Relaxed structures: P-3m1 Ba3MgNb2O9(0001) on Pn-3m Cu2O(111)

2 cells of Ba3MgNb2O9(0001) on 2 of Cu2O(111), with [2-1-10] along [10-1]; the film is strained by +4.1% and +4.1% in the plane and −1.8% along its normal. The learned potential PET-MAD placed the film on the substrate, for up to three pairs of terminations. DFT then relaxed up to 6 Å on each side of the interface, with the rest of the substrate held and the rest of the film rigid, and the same atoms of each slab alone.

The interface (18 Ba, 72 Cu, 6 Mg, 12 Nb and 90 O atoms), relaxed in r2SCAN+rVV10:
198
Lattice="5.996 0 0 0 10.3853 0 0 0 56" pbc="T T F"
O 2.999 1.243 7.204
O 0.001 6.436 7.204
Cu 1.519 0.443 7.859
Cu 4.487 0.474 7.875
Cu 2.973 2.923 7.871
Cu 4.517 5.636 7.859
Cu 1.489 5.667 7.875
Cu 5.971 8.116 7.871
Cu 0.066 2.376 8.088
Cu 3.064 7.569 8.088
O 2.997 4.707 8.361
O 5.995 9.9 8.361
O 5.98 3.453 9.65
O 2.982 8.646 9.65
Cu 3.002 4.97 10.2
Cu 5.988 5.177 10.228
Cu 0.004 10.162 10.2
Cu 2.99 10.37 10.228
Cu 1.473 2.617 10.322
Cu 4.5 2.603 10.315
Cu 1.502 7.796 10.315
Cu 4.471 7.809 10.322
O 2.985 1.713 10.836
O 5.983 6.906 10.836
O 0 0 12.034
O 2.998 5.193 12.034
Cu 0 1.731 12.646
Cu 2.998 1.731 12.646
Cu 1.499 4.327 12.646
Cu 4.497 4.327 12.646
Cu 0 6.923 12.646
Cu 2.998 6.923 12.646
Cu 1.499 9.52 12.646
Cu 4.497 9.52 12.646
O 0 3.462 13.258
O 2.998 8.654 13.258
O 2.998 1.731 14.482
O 0 6.923 14.482
Cu 1.499 0.865 15.094
Cu 4.497 0.865 15.094
Cu 0 3.462 15.094
Cu 2.998 3.462 15.094
Cu 1.499 6.058 15.094
Cu 4.497 6.058 15.094
Cu 0 8.654 15.094
Cu 2.998 8.654 15.094
O 0 0 15.706
O 2.998 5.193 15.706
O 0 3.462 16.93
O 2.998 8.654 16.93
Cu 0 0 17.542
Cu 2.998 0 17.542
Cu 1.499 2.596 17.542
Cu 4.497 2.596 17.542
Cu 0 5.193 17.542
Cu 2.998 5.193 17.542
Cu 1.499 7.789 17.542
Cu 4.497 7.789 17.542
O 2.998 1.731 18.154
O 0 6.923 18.154
O 0 0 19.378
O 2.998 5.193 19.378
Cu 0 1.731 19.99
Cu 2.998 1.731 19.99
Cu 1.499 4.327 19.99
Cu 4.497 4.327 19.99
Cu 0 6.923 19.99
Cu 2.998 6.923 19.99
Cu 1.499 9.52 19.99
Cu 4.497 9.52 19.99
O 0 3.462 20.602
O 2.998 8.654 20.602
O 2.998 1.731 21.826
O 0 6.923 21.826
Cu 1.499 0.865 22.437
Cu 4.497 0.865 22.437
Cu 0 3.462 22.437
Cu 2.998 3.462 22.437
Cu 1.499 6.058 22.437
Cu 4.497 6.058 22.437
Cu 0 8.654 22.437
Cu 2.998 8.654 22.437
O 0 0 23.043
O 2.997 5.192 23.004
O 0.019 3.419 24.255
O 2.97 8.689 24.254
Cu 2.952 0.084 24.843
Cu 0.016 5.191 24.845
Cu 3.168 5.18 24.818
Cu 4.514 7.775 24.798
Cu 5.959 0.079 24.881
Cu 1.539 2.539 24.886
Cu 1.453 7.796 24.863
Cu 4.518 2.571 24.975
O 5.98 6.912 25.569
O 3.018 1.741 25.695
O 3.259 5.176 26.646
O 5.872 0.072 26.732
Cu 1.623 4.333 26.719
Cu 4.31 9.474 26.764
Cu 3.159 6.971 26.922
Cu 1.5 9.636 26.934
Cu 0.042 1.838 27.215
Cu 4.769 4.311 27.211
Cu 5.826 6.824 27.464
Cu 2.975 1.67 27.598
O 2.896 8.648 27.62
O 0.323 3.547 27.716
Mg 1.711 7.902 29.035
O 5.979 6.952 29.337
O 2.905 1.581 29.451
Ba 1.659 4.324 29.779
Ba 4.665 9.688 29.795
O 0.141 1.639 29.925
O 4.571 4.526 29.872
O 3.098 6.929 29.943
O 1.503 9.545 29.992
Nb 1.608 0.918 30.737
Nb 4.606 6.108 30.76
Ba 4.665 2.674 31.944
O 0.316 5.359 31.948
O 3.294 0.131 31.99
O 1.783 2.743 31.97
O 4.814 7.969 31.959
O 3.321 5.342 32.124
O 0.246 0.142 32.154
Ba 1.691 7.909 32.214
Nb 1.707 4.423 33.292
Nb 4.721 9.65 33.27
O 4.717 0.891 34.304
Ba 1.711 0.974 34.324
O 0.287 3.61 34.305
O 3.135 3.614 34.306
O 1.719 6.084 34.304
Ba 4.708 6.167 34.324
O 0.138 8.806 34.306
O 3.285 8.803 34.305
Mg 4.713 2.705 35.51
Mg 1.714 7.898 35.51
O 0.288 1.797 36.715
O 3.138 1.801 36.715
Ba 1.713 4.435 36.693
O 4.71 4.518 36.715
O 0.14 6.994 36.715
O 3.286 6.989 36.715
Ba 4.711 9.628 36.693
O 1.712 9.711 36.715
Nb 1.713 0.973 37.73
Nb 4.711 6.166 37.73
O 0.215 0.107 38.979
O 3.211 0.112 38.983
O 1.712 2.707 38.979
Ba 4.71 2.705 38.98
O 0.213 5.304 38.983
O 3.213 5.299 38.979
Ba 1.712 7.898 38.98
O 4.71 7.899 38.979
Nb 1.712 4.436 40.23
Nb 4.71 9.628 40.23
O 4.717 0.891 41.246
O 0.287 3.61 41.246
O 3.135 3.614 41.248
O 1.719 6.084 41.246
O 0.138 8.806 41.248
O 3.285 8.803 41.246
Ba 1.711 0.974 41.266
Ba 4.708 6.167 41.266
Mg 4.713 2.705 42.452
Mg 1.714 7.898 42.452
Ba 1.713 4.435 43.635
Ba 4.711 9.628 43.635
O 0.288 1.797 43.656
O 3.138 1.801 43.657
O 4.71 4.518 43.656
O 0.14 6.994 43.657
O 3.286 6.989 43.656
O 1.712 9.711 43.656
Nb 1.713 0.968 44.691
Nb 4.711 6.188 44.677
Ba 4.713 2.712 45.727
O 0.233 0.161 45.927
O 3.197 0.158 45.927
O 4.71 7.851 45.932
O 1.712 2.645 45.96
O 0.198 5.267 45.967
O 3.231 5.269 45.966
Ba 1.716 7.881 46.027
Nb 4.712 9.636 47.247
Nb 1.715 4.461 47.257
Ba 1.716 0.789 48.097
O 1.715 6.04 48.145
O 0.124 8.826 48.098
O 3.305 8.83 48.104
Ba 4.718 6.347 48.155
O 4.714 0.931 48.268
O 0.285 3.595 48.287
O 3.143 3.587 48.282
Mg 4.713 2.725 48.807

The strained slab of P-3m1 Ba3MgNb2O9(0001) alone (18 Ba, 6 Mg, 12 Nb and 54 O atoms), relaxed in r2SCAN+rVV10:
90
Lattice="5.996 0 0 0 10.3853 0 0 0 33.6" pbc="T T F"
Mg 1.691 7.885 6.97
O 3.217 6.925 7.468
O 0.09 7.105 7.522
O 1.775 9.673 7.514
Ba 1.613 4.26 7.632
O 4.855 4.577 7.648
O 0.293 1.74 7.679
O 3.112 1.806 7.679
Ba 4.723 9.818 7.688
Nb 1.724 0.967 8.537
Nb 4.659 6.16 8.515
Ba 4.685 2.729 9.765
O 0.325 5.335 9.824
O 3.273 5.324 9.809
O 4.686 7.945 9.82
O 0.203 0.037 9.855
O 3.237 0.073 9.858
O 1.709 2.744 9.856
Ba 1.688 7.886 10.05
Nb 1.685 4.414 11.109
Nb 4.705 9.636 11.099
O 4.714 0.888 12.128
Ba 1.707 0.971 12.148
O 0.284 3.607 12.129
O 3.132 3.611 12.13
O 1.716 6.081 12.128
Ba 4.705 6.164 12.148
O 0.134 8.803 12.13
O 3.282 8.8 12.129
Mg 4.709 2.702 13.334
Mg 1.711 7.895 13.334
O 0.284 1.794 14.539
O 3.135 1.798 14.539
Ba 1.71 4.432 14.517
O 4.707 4.515 14.539
O 0.137 6.99 14.539
O 3.282 6.986 14.539
Ba 4.708 9.625 14.517
O 1.709 9.708 14.539
Nb 1.71 0.97 15.554
Nb 4.708 6.163 15.554
O 0.212 0.104 16.803
O 3.208 0.108 16.806
O 1.709 2.703 16.803
Ba 4.706 2.702 16.804
O 0.21 5.301 16.806
O 3.21 5.296 16.803
Ba 1.708 7.895 16.804
O 4.707 7.896 16.803
Nb 1.709 4.432 18.054
Nb 4.707 9.625 18.054
O 4.714 0.888 19.07
Ba 1.707 0.971 19.09
O 0.284 3.607 19.07
O 3.132 3.611 19.071
O 1.716 6.081 19.07
Ba 4.705 6.164 19.09
O 0.134 8.803 19.071
O 3.282 8.8 19.07
Mg 4.709 2.702 20.276
Mg 1.711 7.895 20.276
O 0.284 1.794 21.48
O 3.135 1.798 21.481
Ba 1.71 4.432 21.458
O 4.707 4.515 21.48
O 0.137 6.99 21.481
O 3.282 6.986 21.48
Ba 4.708 9.625 21.458
O 1.709 9.708 21.48
Nb 1.71 0.964 22.514
Nb 4.708 6.184 22.501
Ba 4.709 2.708 23.551
O 0.23 0.158 23.751
O 3.194 0.154 23.751
O 1.708 2.641 23.784
O 0.195 5.264 23.791
O 3.228 5.265 23.79
O 4.707 7.848 23.756
Ba 1.713 7.877 23.851
Nb 1.712 4.458 25.081
Nb 4.709 9.633 25.071
Ba 1.713 0.786 25.921
O 0.121 8.822 25.922
O 3.302 8.827 25.928
O 1.712 6.037 25.968
Ba 4.715 6.344 25.979
O 4.711 0.928 26.091
O 0.282 3.592 26.111
O 3.14 3.583 26.106
Mg 4.71 2.722 26.631
